Relaxed structures from a DFT study of Pb on Ge's site at the I3 (T2) stacking fault on (0001) in Ge (P63/mmc)

They can include metastable forms, forms that only their symmetry keeps from distorting, and reference structures, such as a clean host or a free molecule. Many lattices were held, and may come from another functional. Learned potentials proposed many of the starting structures, and made any amorphous part.

A periodic cell with the fault and a point defect at one site (191 Ge and 1 Pb atoms), relaxed in r2SCAN:
192
Lattice="11.9986 -6.9274 0 0 13.8548 0 0 0 26.3789" pbc="T T T"
Ge 6 -3.462 0.022
Ge 10.001 -3.462 0.022
Ge 0.001 0.001 0.022
Ge 4.001 0.001 0.022
Ge 8 0.001 0.022
Ge 2.001 3.465 0.022
Ge 6.001 3.465 0.022
Ge 9.999 3.466 0.022
Ge 0.001 6.928 0.022
Ge 4.001 6.929 0.021
Ge 8.001 6.928 0.021
Ge 2.002 10.393 0.022
Ge 5.999 -3.46 2.49
Ge 10.001 -3.461 2.489
Ge 0.001 0.002 2.493
Ge 4.001 0.003 2.493
Ge 8 0.002 2.492
Ge 2.001 3.466 2.492
Ge 6 3.466 2.492
Ge 9.998 3.467 2.49
Ge 0.002 6.928 2.49
Ge 4 6.93 2.492
Ge 8 6.928 2.489
Ge 2.002 10.395 2.49
Ge 9.996 -5.771 3.317
Ge 3.999 -2.306 3.323
Ge 8 -2.31 3.316
Ge 2 1.157 3.324
Ge 5.999 1.156 3.323
Ge 10.002 1.157 3.316
Ge 0.001 4.619 3.322
Ge 4 4.62 3.323
Ge 7.998 4.62 3.322
Ge 1.998 8.085 3.317
Ge 6.001 8.086 3.316
Ge -0.001 11.545 3.317
Ge 3.999 -2.307 5.793
Ge 8.001 -2.314 5.784
Ge 1.997 1.155 5.795
Ge 6.002 1.154 5.795
Ge 10.004 1.157 5.784
Ge 0.001 4.619 5.793
Ge 3.999 4.623 5.794
Ge 7.997 4.619 5.793
Ge 11.995 4.614 5.785
Ge 1.996 8.089 5.784
Ge 6.002 8.088 5.784
Ge 9.992 8.084 5.785
Ge 6.001 -3.459 6.621
Ge 10.001 -3.464 6.622
Ge 4 0.002 6.626
Ge 8.011 -0.005 6.603
Ge 2 3.466 6.626
Ge 6 3.465 6.626
Ge 9.997 3.464 6.622
Ge 0.003 6.93 6.622
Ge 4 6.943 6.603
Ge 7.997 6.929 6.622
Ge 11.988 6.923 6.604
Ge 1.999 10.396 6.622
Ge 6.002 -3.461 9.096
Ge 9.998 -3.468 9.096
Ge 3.998 -0.003 9.102
Ge 8.018 -0.011 9.068
Ge 1.995 3.465 9.101
Ge 6.001 3.465 9.101
Ge 9.997 3.46 9.096
Ge 0.003 6.93 9.096
Ge 3.999 6.949 9.068
Ge 7.994 6.929 9.096
Ge 11.979 6.917 9.068
Ge 1.995 10.394 9.097
Ge 8.001 -2.311 9.924
Ge 11.994 -2.308 9.925
Ge 1.972 1.139 9.89
Ge 6.024 1.139 9.89
Ge 10 1.152 9.924
Ge 3.997 4.648 9.89
Ge 7.999 4.619 9.925
Ge 11.992 4.617 9.924
Ge 1.999 8.086 9.924
Ge 5.996 8.086 9.924
Ge 9.994 8.078 9.924
Ge 3.998 11.542 9.925
Ge 1.854 1.069 12.321
Ge 6.145 1.069 12.321
Ge 3.999 4.786 12.321
Ge 3.999 -2.303 12.379
Ge 8.023 -2.332 12.378
Ge 10.03 1.145 12.378
Ge 0.005 4.614 12.379
Ge 7.993 4.614 12.379
Ge 11.975 4.595 12.378
Ge 1.993 8.112 12.378
Ge 6.007 8.113 12.378
Ge 9.968 8.071 12.378
Ge 11.951 -4.627 13.205
Ge 6.028 -1.193 13.206
Ge 10.005 -1.159 13.207
Pb 3.999 2.308 13.22
Ge 8.046 2.3 13.206
Ge 1.981 5.816 13.205
Ge 6.016 5.817 13.205
Ge 9.99 5.767 13.207
Ge 0 9.235 13.212
Ge 3.999 9.244 13.208
Ge 7.999 9.235 13.211
Ge 1.969 12.662 13.206
Ge 6.001 -1.155 15.687
Ge 9.998 -1.157 15.685
Ge 0 2.305 15.686
Ge 7.998 2.304 15.686
Ge 2.001 5.772 15.686
Ge 5.997 5.771 15.686
Ge 9.998 5.77 15.685
Ge 0 9.235 15.689
Ge 3.999 9.235 15.685
Ge 7.999 9.234 15.689
Ge 1.998 12.699 15.687
Ge 4 2.308 15.875
Ge 8 -2.31 16.516
Ge 9.999 1.152 16.517
Ge 0 4.617 16.512
Ge 7.999 4.616 16.512
Ge 2.001 8.08 16.516
Ge 5.999 8.08 16.516
Ge 10 8.079 16.516
Ge 0 11.545 16.517
Ge 4 11.544 16.513
Ge 1.978 1.14 16.558
Ge 6.022 1.14 16.559
Ge 3.999 4.643 16.559
Ge 8.001 -2.311 18.97
Ge 1.981 1.142 19
Ge 6.017 1.141 19
Ge 9.999 1.15 18.97
Ge 0 4.616 18.967
Ge 3.999 4.638 19
Ge 7.997 4.615 18.967
Ge 11.996 4.616 18.971
Ge 2 8.082 18.97
Ge 5.998 8.081 18.97
Ge 9.997 8.077 18.97
Ge 3.999 11.544 18.967
Ge 6.001 -3.464 19.795
Ge 10 -3.467 19.794
Ge 4 -0.003 19.8
Ge 8.013 -0.01 19.818
Ge 1.999 3.462 19.799
Ge 6 3.462 19.8
Ge 9.998 3.46 19.795
Ge 0.002 6.926 19.795
Ge 4 6.942 19.817
Ge 7.997 6.925 19.794
Ge 11.985 6.918 19.817
Ge 1.999 10.391 19.795
Ge 6.001 -3.463 22.269
Ge 10.001 -3.465 22.269
Ge 4.001 -0.002 22.272
Ge 8.007 -0.004 22.284
Ge 2 3.464 22.272
Ge 6.002 3.464 22.272
Ge 10 3.463 22.269
Ge 0.002 6.927 22.269
Ge 4.001 6.935 22.284
Ge 7.999 6.927 22.269
Ge 11.994 6.924 22.284
Ge 2.001 10.392 22.269
Ge 4 -2.31 23.101
Ge 8.001 -2.314 23.105
Ge 1.999 1.153 23.101
Ge 6.001 1.153 23.101
Ge 10.003 1.155 23.105
Ge 0 4.618 23.1
Ge 4 4.619 23.1
Ge 8 4.618 23.1
Ge 1.997 8.084 23.105
Ge 6.003 8.084 23.104
Ge 9.996 8.082 23.104
Ge -0.001 11.541 23.105
Ge 9.998 -5.771 25.573
Ge 4 -2.308 25.57
Ge 7.999 -2.31 25.573
Ge 2 1.156 25.571
Ge 5.999 1.155 25.571
Ge 10 1.156 25.573
Ge 0 4.619 25.57
Ge 4 4.619 25.571
Ge 7.999 4.619 25.57
Ge 1.999 8.084 25.573
Ge 6.001 8.084 25.573
Ge 0 11.545 25.573

A periodic cell with the fault and a point defect at one site (191 Ge and 1 Pb atoms), relaxed in r2SCAN:
192
Lattice="11.9986 -6.9274 0 0 13.8548 0 0 0 26.3789" pbc="T T T"
Ge 6.002 -3.463 0.02
Ge 10.001 -3.463 0.016
Ge 0.002 0 0.021
Ge 4.002 0 0.021
Ge 8.002 0 0.02
Ge 2.002 3.464 0.021
Ge 6.002 3.464 0.016
Ge 10 3.464 0.019
Ge 0.002 6.928 0.019
Ge 4.002 6.928 0.019
Ge 8.001 6.928 0.019
Ge 2.002 10.391 0.016
Ge 6.002 -3.465 2.489
Ge 9.997 -3.462 2.484
Ge 0.001 0 2.492
Ge 4 0 2.492
Ge 8.002 -0.001 2.488
Ge 2 3.464 2.492
Ge 6.003 3.466 2.484
Ge 9.998 3.463 2.488
Ge 0.001 6.93 2.488
Ge 4.001 6.93 2.488
Ge 7.998 6.927 2.488
Ge 2.001 10.389 2.484
Ge 9.995 -5.77 3.312
Ge 7.999 -2.309 3.321
Ge 11.994 -2.307 3.312
Ge 2 1.154 3.325
Ge 6.003 1.157 3.312
Ge 9.999 1.155 3.322
Ge 4.004 4.62 3.312
Ge 7.999 4.618 3.321
Ge 2 8.082 3.321
Ge 5.999 8.081 3.322
Ge 0 11.541 3.312
Ge 3.999 11.541 3.312
Ge 7.999 -2.31 5.793
Ge 11.99 -2.303 5.779
Ge 1.999 1.155 5.798
Ge 6.007 1.157 5.779
Ge 9.997 1.154 5.793
Ge 4.005 4.625 5.779
Ge 7.997 4.618 5.792
Ge 11.995 4.609 5.778
Ge 1.999 8.082 5.792
Ge 5.998 8.081 5.794
Ge 9.989 8.085 5.779
Ge 4.001 11.536 5.779
Ge 6 -3.464 6.623
Ge 10 -3.464 6.621
Ge 4.017 -0.01 6.593
Ge 7.999 -0.001 6.624
Ge 1.999 3.484 6.593
Ge 5.998 3.463 6.621
Ge 9.998 3.463 6.623
Ge 0 6.929 6.623
Ge 3.999 6.929 6.624
Ge 7.998 6.927 6.623
Ge 11.982 6.918 6.593
Ge 2 10.393 6.621
Ge 9.993 -3.462 9.097
Ge 4.02 -0.014 9.057
Ge 7.995 0.001 9.099
Ge 11.996 -0.003 9.098
Ge 1.998 3.489 9.057
Ge 6.001 3.465 9.097
Ge 10 3.463 9.098
Ge 3.999 6.924 9.099
Ge 8 6.928 9.098
Ge 11.974 6.913 9.057
Ge 1.998 10.386 9.097
Ge 5.995 10.391 9.098
Ge 1.997 1.154 9.745
Ge 9.997 -5.77 9.927
Ge 7.992 -2.308 9.929
Ge 11.993 -2.313 9.928
Ge 5.995 1.158 9.928
Ge 9.996 1.153 9.924
Ge 4 4.614 9.928
Ge 8 4.619 9.929
Ge 1.997 8.076 9.929
Ge 5.997 8.081 9.924
Ge 0.002 11.543 9.927
Ge 3.993 11.543 9.928
Ge 7.993 -2.306 12.384
Ge 11.973 -2.272 12.385
Pb 1.998 1.153 12.378
Ge 6.045 1.159 12.385
Ge 9.998 1.154 12.376
Ge 8.006 4.622 12.384
Ge 11.979 4.576 12.384
Ge 4.026 4.655 12.385
Ge 1.999 8.075 12.384
Ge 5.998 8.082 12.376
Ge 9.952 8.086 12.385
Ge 4.019 11.504 12.385
Ge 5.994 -1.152 13.216
Ge 9.977 -1.133 13.209
Ge 8.028 2.315 13.209
Ge 11.988 2.278 13.209
Ge 1.999 5.767 13.216
Ge 6.02 5.794 13.209
Ge 10.003 5.775 13.215
Ge 4.007 9.207 13.209
Ge 7.967 9.242 13.209
Ge 11.85 -4.534 13.273
Ge 4.145 2.393 13.273
Ge 1.999 12.528 13.273
Ge 11.971 -4.603 15.727
Ge 5.997 -1.154 15.695
Ge 9.996 -1.152 15.688
Ge 4.027 2.325 15.728
Ge 8.004 2.309 15.688
Ge 2 5.769 15.694
Ge 6.003 5.776 15.688
Ge 10.002 5.773 15.694
Ge -0.001 9.231 15.688
Ge 4.001 9.231 15.688
Ge 7.995 9.237 15.688
Ge 2 12.667 15.727
Ge 7.999 -2.309 16.517
Ge 11.995 -2.295 16.535
Ge 2 1.154 16.489
Ge 6.015 1.151 16.535
Ge 10 1.154 16.52
Ge 4.005 4.632 16.536
Ge 8.001 4.618 16.517
Ge 11.99 4.607 16.535
Ge 2.001 8.081 16.517
Ge 6.001 8.082 16.52
Ge 9.985 8.078 16.535
Ge 4.01 11.534 16.536
Ge 2.001 1.154 18.95
Ge 4.007 -2.315 18.982
Ge 8 -2.31 18.97
Ge 6.008 1.15 18.982
Ge 10 1.153 18.972
Ge 0 4.626 18.982
Ge 4.002 4.626 18.982
Ge 8 4.617 18.97
Ge 11.993 4.612 18.982
Ge 2.001 8.081 18.97
Ge 6 8.082 18.972
Ge 9.992 8.078 18.982
Ge 6.006 -3.466 19.804
Ge 10 -3.464 19.798
Ge 0.003 0.001 19.791
Ge 4 0.001 19.792
Ge 8.006 -0.004 19.804
Ge 2.002 3.462 19.791
Ge 6.002 3.464 19.799
Ge 9.995 3.46 19.803
Ge 0.003 6.933 19.804
Ge 4.001 6.933 19.804
Ge 7.996 6.924 19.804
Ge 2.002 10.39 19.798
Ge 6.004 -3.464 22.275
Ge 10.001 -3.463 22.27
Ge 0.004 0.001 22.266
Ge 4.002 0.001 22.266
Ge 8.004 -0.001 22.274
Ge 2.003 3.462 22.266
Ge 6.004 3.464 22.271
Ge 10 3.463 22.274
Ge 0.004 6.93 22.274
Ge 4.003 6.93 22.274
Ge 8 6.927 22.274
Ge 2.003 10.39 22.271
Ge 10.002 -5.774 23.098
Ge 4.002 -2.308 23.098
Ge 8.002 -2.31 23.103
Ge 2.002 1.154 23.099
Ge 6.001 1.153 23.098
Ge 10.001 1.154 23.103
Ge 0.003 4.618 23.098
Ge 4.001 4.618 23.098
Ge 8.001 4.618 23.102
Ge 2.002 8.082 23.102
Ge 6.002 8.082 23.104
Ge 0.002 11.546 23.098
Ge 10 -5.774 25.568
Ge 4.001 -2.309 25.569
Ge 8 -2.309 25.57
Ge 2.001 1.154 25.57
Ge 6 1.154 25.569
Ge 10 1.154 25.571
Ge 0.002 4.618 25.568
Ge 4 4.618 25.569
Ge 8 4.618 25.569
Ge 2.001 8.081 25.57
Ge 6 8.082 25.571
Ge 0.001 11.546 25.568

A periodic cell with the fault and a point defect at one site (191 Ge and 1 Pb atoms), relaxed in r2SCAN:
192
Lattice="11.9986 -6.9274 0 0 13.8548 0 0 0 26.3789" pbc="T T T"
Ge 6.003 -3.463 0.015
Ge 10 -3.462 0.014
Ge 0.004 0.002 0.024
Ge 4.001 0.002 0.024
Ge 8.002 0 0.015
Ge 2.002 3.464 0.024
Ge 6.003 3.466 0.013
Ge 10 3.464 0.015
Ge 0.002 6.93 0.015
Ge 4.001 6.93 0.015
Ge 8 6.928 0.015
Ge 2.002 10.391 0.014
Ge 6.005 -3.465 2.484
Ge 9.997 -3.46 2.481
Ge 0.002 0.002 2.497
Ge 4 0.002 2.496
Ge 8.004 -0.001 2.484
Ge 2.001 3.464 2.496
Ge 6.005 3.467 2.48
Ge 9.997 3.463 2.484
Ge 0.002 6.933 2.484
Ge 4.001 6.932 2.483
Ge 7.998 6.926 2.484
Ge 2.002 10.388 2.481
Ge 9.992 -5.769 3.308
Ge 7.999 -2.308 3.32
Ge 11.993 -2.303 3.308
Ge 2.001 1.156 3.34
Ge 6.007 1.158 3.307
Ge 10 1.155 3.317
Ge 4.007 4.623 3.307
Ge 8.001 4.619 3.32
Ge 2.001 8.082 3.32
Ge 6 8.082 3.317
Ge 0 11.539 3.308
Ge 4.002 11.539 3.308
Ge 8 -2.309 5.792
Ge 11.988 -2.298 5.774
Ge 1.999 1.155 5.821
Ge 6.013 1.158 5.773
Ge 9.999 1.155 5.788
Ge 4.009 4.629 5.773
Ge 7.998 4.617 5.792
Ge 11.995 4.605 5.774
Ge 2 8.083 5.792
Ge 6 8.082 5.788
Ge 9.985 8.086 5.774
Ge 4.004 11.532 5.774
Ge 6.003 -3.467 6.624
Ge 10.002 -3.464 6.619
Ge 4.028 -0.015 6.588
Ge 8.005 0 6.624
Ge 2 3.497 6.588
Ge 5.998 3.463 6.618
Ge 9.997 3.461 6.624
Ge 0 6.933 6.624
Ge 4.002 6.933 6.624
Ge 7.995 6.927 6.624
Ge 11.972 6.912 6.587
Ge 2.001 10.394 6.619
Ge 4.147 -0.086 9.039
Ge 1.999 3.634 9.039
Ge 11.85 6.842 9.038
Ge 10.003 -3.468 9.095
Ge 8.029 -0.007 9.1
Ge 11.99 0.029 9.1
Ge 9.977 3.441 9.1
Ge 5.993 3.46 9.094
Ge 7.968 6.919 9.1
Ge 4.009 6.956 9.1
Ge 1.999 10.397 9.095
Ge 6.02 10.368 9.1
Ge 8.004 -2.313 9.926
Ge 11.977 -2.268 9.926
Ge 6.044 1.149 9.926
Pb 1.999 1.154 9.931
Ge 9.998 1.153 9.932
Ge 7.991 4.613 9.925
Ge 11.97 4.58 9.926
Ge 4.018 4.659 9.926
Ge 1.999 8.088 9.926
Ge 5.998 8.081 9.933
Ge 9.951 8.076 9.926
Ge 4.025 11.507 9.926
Ge 4.002 -2.307 12.383
Ge 8.002 -2.312 12.381
Ge 5.998 1.15 12.383
Ge 9.999 1.154 12.384
Ge 0.004 4.619 12.383
Ge 3.996 4.618 12.383
Ge 7.995 4.615 12.38
Ge 11.995 4.62 12.383
Ge 2 8.085 12.381
Ge 5.999 8.081 12.384
Ge 9.999 8.077 12.383
Ge 2 1.154 12.564
Ge 6.002 -1.158 13.213
Ge 10 -1.156 13.211
Ge 7.997 2.306 13.211
Ge 11.997 2.31 13.211
Ge 1.999 5.776 13.213
Ge 5.996 5.771 13.211
Ge 9.994 5.769 13.213
Ge 3.999 9.237 13.212
Ge 7.999 9.234 13.211
Ge 11.975 -4.606 13.254
Ge 4.021 2.321 13.254
Ge 1.999 12.673 13.254
Ge 7.998 -4.619 15.689
Ge 11.981 -4.61 15.721
Ge 5.998 -1.155 15.692
Ge 9.997 -1.155 15.689
Ge 4.016 2.318 15.721
Ge 8 2.309 15.689
Ge 1.999 5.77 15.692
Ge 6 5.772 15.689
Ge 9.999 5.772 15.692
Ge 0 9.234 15.689
Ge 3.999 9.234 15.69
Ge 1.999 12.68 15.721
Ge 7.999 -2.31 16.517
Ge 11.997 -2.3 16.53
Ge 2 1.154 16.512
Ge 6.009 1.151 16.53
Ge 10 1.154 16.515
Ge 4.002 4.627 16.53
Ge 8 4.618 16.516
Ge 11.992 4.611 16.53
Ge 2 8.081 16.517
Ge 6 8.081 16.515
Ge 9.99 8.078 16.53
Ge 4.007 11.538 16.53
Ge 4.004 -2.313 18.978
Ge 7.999 -2.311 18.969
Ge 1.999 1.153 18.965
Ge 6.003 1.151 18.978
Ge 9.999 1.153 18.968
Ge 0 4.622 18.978
Ge 3.999 4.622 18.978
Ge 7.998 4.617 18.969
Ge 11.994 4.615 18.978
Ge 1.999 8.081 18.969
Ge 5.999 8.081 18.968
Ge 9.994 8.078 18.978
Ge 6.003 -3.466 19.799
Ge 9.999 -3.464 19.796
Ge 0.001 0 19.796
Ge 3.999 0 19.796
Ge 8.003 -0.003 19.798
Ge 2 3.463 19.796
Ge 6 3.463 19.796
Ge 9.996 3.461 19.799
Ge 0 6.93 19.799
Ge 4 6.931 19.799
Ge 7.996 6.925 19.799
Ge 2 10.39 19.796
Ge 6.002 -3.463 22.27
Ge 10.001 -3.463 22.269
Ge 0.003 0.001 22.269
Ge 4.001 0.001 22.268
Ge 8.002 0 22.269
Ge 2.002 3.464 22.268
Ge 6.001 3.464 22.269
Ge 10 3.464 22.27
Ge 0.002 6.929 22.27
Ge 4.001 6.93 22.269
Ge 8 6.928 22.27
Ge 2.002 10.392 22.269
Ge 10 -5.774 23.098
Ge 4.001 -2.308 23.099
Ge 8.001 -2.309 23.097
Ge 2.001 1.155 23.1
Ge 6 1.154 23.098
Ge 10 1.155 23.098
Ge 0.002 4.618 23.098
Ge 4 4.619 23.098
Ge 8 4.618 23.097
Ge 2.001 8.083 23.097
Ge 6 8.082 23.098
Ge 0 11.546 23.098
Ge 10.001 -5.773 25.569
Ge 4.001 -2.307 25.569
Ge 8 -2.308 25.565
Ge 2.001 1.155 25.57
Ge 6 1.154 25.568
Ge 10 1.155 25.566
Ge 0.002 4.619 25.569
Ge 3.999 4.619 25.568
Ge 8 4.619 25.564
Ge 2.001 8.083 25.565
Ge 6.001 8.082 25.566
Ge 0.001 11.548 25.569

A periodic cell with the fault and a point defect at one site (191 Ge and 1 Pb atoms), relaxed in r2SCAN:
192
Lattice="11.9986 -6.9274 0 0 13.8548 0 0 0 26.3789" pbc="T T T"
Ge 6.001 -3.462 0.02
Ge 10 -3.457 0.01
Ge 0.001 0.001 0.021
Ge 4.005 -0.001 0.011
Ge 8 0.001 0.018
Ge 2.001 3.47 0.011
Ge 6.001 3.465 0.02
Ge 9.996 3.463 0.01
Ge 0.001 6.929 0.02
Ge 4.001 6.929 0.018
Ge 7.996 6.926 0.01
Ge 2.005 10.39 0.01
Ge 5.998 -3.461 2.492
Ge 9.998 -3.453 2.477
Ge 0.001 0.001 2.493
Ge 4.01 -0.001 2.477
Ge 8 0.001 2.489
Ge 2.003 3.475 2.477
Ge 6.003 3.466 2.492
Ge 9.993 3.458 2.477
Ge 0.001 6.926 2.491
Ge 4.001 6.929 2.489
Ge 7.991 6.926 2.477
Ge 2.008 10.386 2.477
Ge 9.982 -5.762 3.29
Ge 3.997 -2.307 3.322
Ge 7.997 -2.307 3.32
Ge 2.017 1.165 3.29
Ge 6.001 1.156 3.32
Ge 9.999 1.153 3.32
Ge 0 4.616 3.322
Ge 4.002 4.62 3.32
Ge 8.002 4.621 3.322
Ge 2 8.081 3.32
Ge 5.997 8.084 3.32
Ge 0 11.527 3.29
Ge 9.978 -5.76 5.751
Ge 3.999 -2.308 5.796
Ge 7.999 -2.309 5.792
Ge 2.021 1.167 5.751
Ge 5.999 1.155 5.793
Ge 9.999 1.155 5.793
Ge 0 4.617 5.796
Ge 3.999 4.619 5.793
Ge 8 4.619 5.796
Ge 2 8.082 5.793
Ge 5.999 8.082 5.793
Ge 0 11.522 5.75
Ge 0.001 0.001 6.446
Ge 6 -3.463 6.626
Ge 9.998 -3.465 6.626
Ge 4 0.003 6.626
Ge 8 0.001 6.626
Ge 2.003 3.463 6.626
Ge 6.001 3.465 6.626
Ge 10.003 3.464 6.625
Ge 0.001 6.928 6.626
Ge 4 6.928 6.626
Ge 8.001 6.931 6.625
Ge 1.998 10.392 6.626
Ge 5.992 -3.461 9.101
Ge 9.969 -3.427 9.103
Pb -0.001 -0.001 9.097
Ge 4.047 0.007 9.104
Ge 7.999 -0.001 9.099
Ge 9.981 3.418 9.103
Ge 2.03 3.501 9.104
Ge 6.007 3.468 9.101
Ge 0 6.919 9.101
Ge 3.999 6.927 9.1
Ge 7.951 6.934 9.103
Ge 2.018 10.347 9.104
Ge 3.993 -2.306 9.93
Ge 7.974 -2.289 9.931
Ge 9.991 1.122 9.931
Ge 6.029 1.164 9.931
Ge -0.001 4.611 9.93
Ge 4.023 4.639 9.932
Ge 8.005 4.621 9.93
Ge 2.005 8.05 9.931
Ge 5.968 8.091 9.932
Ge 2.146 1.239 9.989
Ge 9.851 8.166 9.99
Ge -0.001 11.374 9.989
Ge 9.972 -5.758 12.42
Ge 4.003 -2.311 12.384
Ge 7.995 -2.309 12.386
Ge 10.001 1.149 12.386
Ge 2.028 1.17 12.42
Ge 6.003 1.157 12.386
Ge 0.001 4.621 12.384
Ge 4.005 4.618 12.386
Ge 7.997 4.616 12.384
Ge 1.999 8.077 12.386
Ge 5.997 8.085 12.386
Ge 0.001 11.513 12.42
Ge 7.979 -4.608 13.244
Ge 2.002 -1.157 13.208
Ge 5.999 -1.151 13.213
Ge 9.995 -1.158 13.213
Ge 0 2.311 13.208
Ge 4.019 2.319 13.244
Ge 8.003 2.306 13.213
Ge 2.003 5.769 13.213
Ge 6 5.776 13.213
Ge 9.996 5.77 13.208
Ge 0 9.213 13.244
Ge 3.996 9.234 13.213
Ge 7.988 -4.613 15.711
Ge 2 -1.156 15.686
Ge 5.997 -1.153 15.69
Ge 9.998 -1.159 15.69
Ge 0 2.309 15.686
Ge 4.011 2.315 15.712
Ge 8.002 2.308 15.69
Ge 2.001 5.769 15.69
Ge 6.001 5.774 15.69
Ge 9.998 5.771 15.686
Ge 0 9.222 15.711
Ge 3.997 9.236 15.69
Ge 9.998 -5.772 16.513
Ge 3.999 -2.309 16.517
Ge 7.997 -2.304 16.524
Ge 9.995 1.148 16.524
Ge 2.002 1.155 16.514
Ge 6.007 1.153 16.524
Ge 0.001 4.616 16.516
Ge 4.003 4.624 16.524
Ge 8.001 4.618 16.516
Ge 2.005 8.076 16.524
Ge 5.993 8.08 16.524
Ge 0.001 11.543 16.513
Ge 9.999 -5.774 18.965
Ge 3.998 -2.309 18.968
Ge 7.998 -2.307 18.973
Ge 1.999 1.154 18.966
Ge 6.002 1.152 18.973
Ge 9.995 1.151 18.973
Ge 0 4.617 18.968
Ge 3.999 4.621 18.973
Ge 7.999 4.618 18.968
Ge 2.002 8.079 18.973
Ge 5.996 8.08 18.973
Ge -0.001 11.545 18.965
Ge 5.999 -3.464 19.793
Ge 9.998 -3.465 19.793
Ge 0 0 19.794
Ge 3.999 0.001 19.794
Ge 7.999 -0.001 19.802
Ge 2.001 3.463 19.793
Ge 6 3.464 19.793
Ge 10 3.463 19.793
Ge 0 6.927 19.793
Ge 4 6.927 19.802
Ge 8 6.928 19.793
Ge 1.999 10.391 19.793
Ge 6 -3.463 22.264
Ge 10 -3.463 22.266
Ge 0.001 0.001 22.267
Ge 4.001 0.001 22.266
Ge 8 0.001 22.271
Ge 2.001 3.464 22.266
Ge 6.001 3.465 22.264
Ge 10.001 3.465 22.266
Ge 0.001 6.928 22.264
Ge 4.001 6.928 22.271
Ge 8 6.929 22.266
Ge 2 10.392 22.266
Ge 9.999 -5.772 23.097
Ge 4.001 -2.309 23.093
Ge 7.998 -2.309 23.096
Ge 2 1.155 23.098
Ge 6 1.156 23.096
Ge 10 1.154 23.096
Ge 0 4.619 23.093
Ge 4.001 4.618 23.096
Ge 7.999 4.618 23.093
Ge 1.999 8.081 23.096
Ge 5.999 8.084 23.096
Ge 0 11.546 23.097
Ge 9.999 -5.772 25.568
Ge 4.002 -2.31 25.561
Ge 7.997 -2.308 25.565
Ge 2 1.156 25.569
Ge 6.001 1.157 25.565
Ge 10 1.153 25.565
Ge 0 4.622 25.561
Ge 4.002 4.62 25.565
Ge 7.997 4.618 25.561
Ge 1.999 8.081 25.565
Ge 5.998 8.084 25.565
Ge 0 11.546 25.568
